Relaxed surfaces of BaP2 (P21/c)

Miller indices refer to the conventional cell with roughly a = 6.4 Å, b = 12.3 Å, c = 7.8 Å, beta = 126.6°. A slab's termination, or an adsorbate's site, needn't be the most stable one. Unless it was free, the lattice is the bulk crystal's, which may come from another functional.

A (010) slab (12 Ba and 24 P atoms), relaxed in r2SCAN+rVV10 with the first 14 atoms held:
36
Lattice="7.713 0 0 -0.0864 10.2154 0 0 0 27.9647" pbc="T T F"
Ba 4.055 3.712 12.024
Ba 0.156 8.819 12.024
P 1.461 1.632 12.449
P 5.274 6.74 12.449
P 7.011 2.207 12.672
P 3.111 7.314 12.672
Ba 3.857 0 13.982
Ba -0.043 5.108 13.982
P 4.516 2.901 15.292
P 0.616 8.009 15.292
P 2.352 3.476 15.516
P 6.166 8.583 15.516
Ba 7.471 1.396 15.94
Ba 3.571 6.504 15.94
Ba 0.01 10 8.275
P 3.108 2.047 9.1
P 6.864 7.285 9.242
P 5.311 1.473 9.31
P 1.328 6.782 9.334
Ba 0.311 3.718 9.933
Ba 4.009 8.612 9.955
P 5.654 5.908 10.427
P 1.935 0.813 10.466
P 5.766 0.87 11.38
P 1.808 6.09 11.416
P 1.919 9.233 16.549
P 5.76 4.237 16.585
P 1.878 4.295 17.499
P 5.786 9.415 17.538
Ba 3.503 1.39 18.031
Ba 7.43 6.711 18.01
P 2.399 8.541 18.631
P 6.216 3.634 18.655
P 4.576 8.038 18.723
P 0.705 3.061 18.864
Ba 3.717 5.323 19.69

A (010) slab (6 Ba and 12 P atoms), relaxed in r2SCAN+rVV10 with the first 7 atoms held:
18
Lattice="6.3741 0 0 1.7599 6.1805 0 0 0 26.6548" pbc="T T F"
P 2.239 4.034 11.482
Ba 0.974 1.029 12.024
P 4.192 0.194 12.449
P 6.786 4.298 12.672
Ba 4.067 3.09 13.982
P 1.348 1.883 15.292
P 3.942 5.986 15.516
Ba 0.148 0.314 8.173
P 3 1.297 8.986
P 1.913 3.344 9.335
Ba 5.08 4.215 10.011
P 4.601 1.039 10.448
Ba 7.175 5.162 16.101
P 5.849 2.214 16.405
P 3.563 5.126 17.545
Ba 3.051 1.916 18.197
P 6.267 2.893 18.439
P 5.315 4.858 18.778

A (11-1) slab (12 Ba and 24 P atoms), relaxed in r2SCAN+rVV10 with the first 14 atoms held:
36
Lattice="6.4262 0 0 -1.7456 13.6221 0 0 0 26.5334" pbc="T T F"
P 4.273 10.482 11.206
Ba 1.084 10.789 11.801
P 3.675 0.959 12.035
P 4.246 4.613 11.98
Ba 1.256 3.389 12.97
P 4.493 2.727 13.078
P 1.906 0.142 13.159
P 4.52 10.722 13.375
P 1.933 8.136 13.456
Ba 5.17 7.475 13.563
P 2.751 9.905 14.498
P 2.18 6.25 14.554
Ba 5.342 0.074 14.732
P 2.153 0.381 15.328
P 2.821 13.533 7.985
Ba 3.55 10.415 8.104
P 0.375 11.045 8.07
P 0.387 9.084 9.032
P 1.381 12.668 9.25
Ba 3.796 2.754 9.328
P 0.602 3.336 9.805
Ba 0.163 0.064 10.436
P 5.041 8.607 10.374
P -0.527 5.023 10.528
Ba 2.148 6.777 10.511
Ba 4.278 4.086 16.022
P 0.527 5.84 16.006
Ba -0.163 10.799 16.098
P 1.385 2.257 16.16
P -0.602 7.527 16.728
Ba 2.63 8.109 17.206
P 3.299 11.818 17.283
P 6.04 1.779 17.501
Ba 2.876 0.448 18.429
P 1.86 10.952 18.548
P 4.306 13.44 18.463

A (10-1) slab (24 Ba and 48 P atoms), relaxed in r2SCAN+rVV10 with the first 22 atoms held:
72
Lattice="12.1647 0 0 0 12.8524 0 0 0 28.0609" pbc="T T F"
P 2.5 4.273 12.013
P 2.5 10.699 12.013
P 8.582 2.748 12.982
P 8.582 9.174 12.982
P 10.631 1.93 13.117
P 10.631 8.356 13.117
P 4.772 0.435 13.25
P 4.772 6.861 13.25
Ba 8.04 5.937 13.376
Ba 8.04 12.363 13.376
Ba 0 4.681 14.03
Ba 0 11.107 14.03
Ba 4.124 3.424 14.685
Ba 4.124 9.85 14.685
P 7.392 2.5 14.811
P 7.392 8.927 14.811
P 1.534 1.005 14.944
P 1.534 7.432 14.944
P 3.582 0.187 15.079
P 3.582 6.614 15.079
P 9.665 5.088 16.048
P 9.665 11.514 16.048
Ba 0.356 0.037 8.12
Ba 3.879 4.998 8.6
P 1.666 9.346 8.615
P 7.193 4.323 8.711
P 7.45 10.665 8.708
Ba 4.275 11.446 8.715
P 3.236 1.657 8.768
P 1.406 2.834 8.78
P 3.544 8.34 8.826
P 9.773 0.259 9.795
P 9.5 6.642 9.929
P 7.755 12.194 10.117
Ba 10.204 3.52 10.204
P 1.284 10.834 10.23
P 1.193 4.474 10.288
P 7.528 5.663 10.274
Ba 10.209 9.81 10.252
Ba 6.017 2.259 10.844
Ba 6.102 8.617 10.838
Ba 1.854 7.542 11.486
P 10.861 0.165 11.707
Ba 1.895 1.132 11.669
P 10.792 6.613 11.716
P 4.534 5.121 11.826
P 4.562 11.507 11.906
P 7.603 4.28 16.155
P 7.631 10.667 16.235
P 1.372 9.174 16.344
Ba 10.269 1.803 16.392
P 1.304 2.77 16.354
Ba 10.311 8.245 16.575
Ba 6.147 0.676 17.217
Ba 6.063 7.171 17.223
P 10.881 4.953 17.831
Ba 1.956 5.977 17.809
P 4.637 10.125 17.787
P 10.971 11.313 17.773
P 4.41 3.593 17.944
Ba 1.961 12.267 17.857
P 2.665 9.146 18.132
P 2.392 2.676 18.266
P 8.621 7.448 19.235
P 10.758 0.101 19.281
P 8.929 1.278 19.293
Ba 7.889 4.342 19.346
P 4.715 5.123 19.353
P 10.499 6.441 19.446
P 4.972 11.465 19.35
Ba 8.286 10.79 19.461
Ba 11.809 2.898 19.941

A (10-2) slab (18 Ba and 36 P atoms), relaxed in r2SCAN+rVV10 with the first 22 atoms held:
54
Lattice="10.2157 0 0 0 12.1647 0 0 0 27.2287" pbc="T T F"
P 0.852 8.582 11.616
P 5.96 9.665 11.616
P 9.266 2.5 11.756
P 4.158 3.582 11.756
P 3.423 1.534 12.14
P 8.531 4.549 12.14
P 2.147 7.392 12.931
P 7.255 10.855 12.931
Ba 6.441 1.958 13.384
Ba 1.333 4.124 13.384
Ba 10.15 0 13.614
Ba 5.043 6.082 13.614
Ba 8.753 8.04 13.845
Ba 3.645 10.207 13.845
P 2.83 1.31 14.298
P 7.938 4.772 14.298
P 1.554 7.616 15.089
P 6.662 10.631 15.089
P 5.927 8.582 15.472
P 0.819 9.665 15.472
P 4.125 2.5 15.613
P 9.233 3.582 15.613
P 3.861 2.647 7.86
P 8.969 3.435 7.86
P 8.012 1.693 8.391
P 2.904 4.389 8.391
P 7.141 7.472 9.069
P 2.033 10.775 9.069
Ba 1.11 1.679 9.442
Ba 6.217 4.403 9.442
Ba 4.901 0.159 9.682
Ba 10.009 5.924 9.682
Ba 3.724 8.19 9.967
Ba 8.832 10.057 9.967
P 8.05 1.179 10.513
P 2.942 4.903 10.513
P 6.811 7.613 11.211
P 1.704 10.634 11.211
P 8.382 1.531 16.018
P 3.274 4.551 16.018
P 7.143 7.261 16.716
P 2.036 10.986 16.716
Ba 1.253 2.107 17.261
Ba 6.361 3.975 17.261
Ba 0.076 6.241 17.547
Ba 5.184 12.006 17.547
Ba 3.868 7.761 17.787
Ba 8.976 10.486 17.787
P 8.052 1.389 18.159
P 2.944 4.693 18.159
P 7.181 7.776 18.838
P 2.073 10.471 18.838
P 1.116 8.73 19.368
P 6.224 9.518 19.368
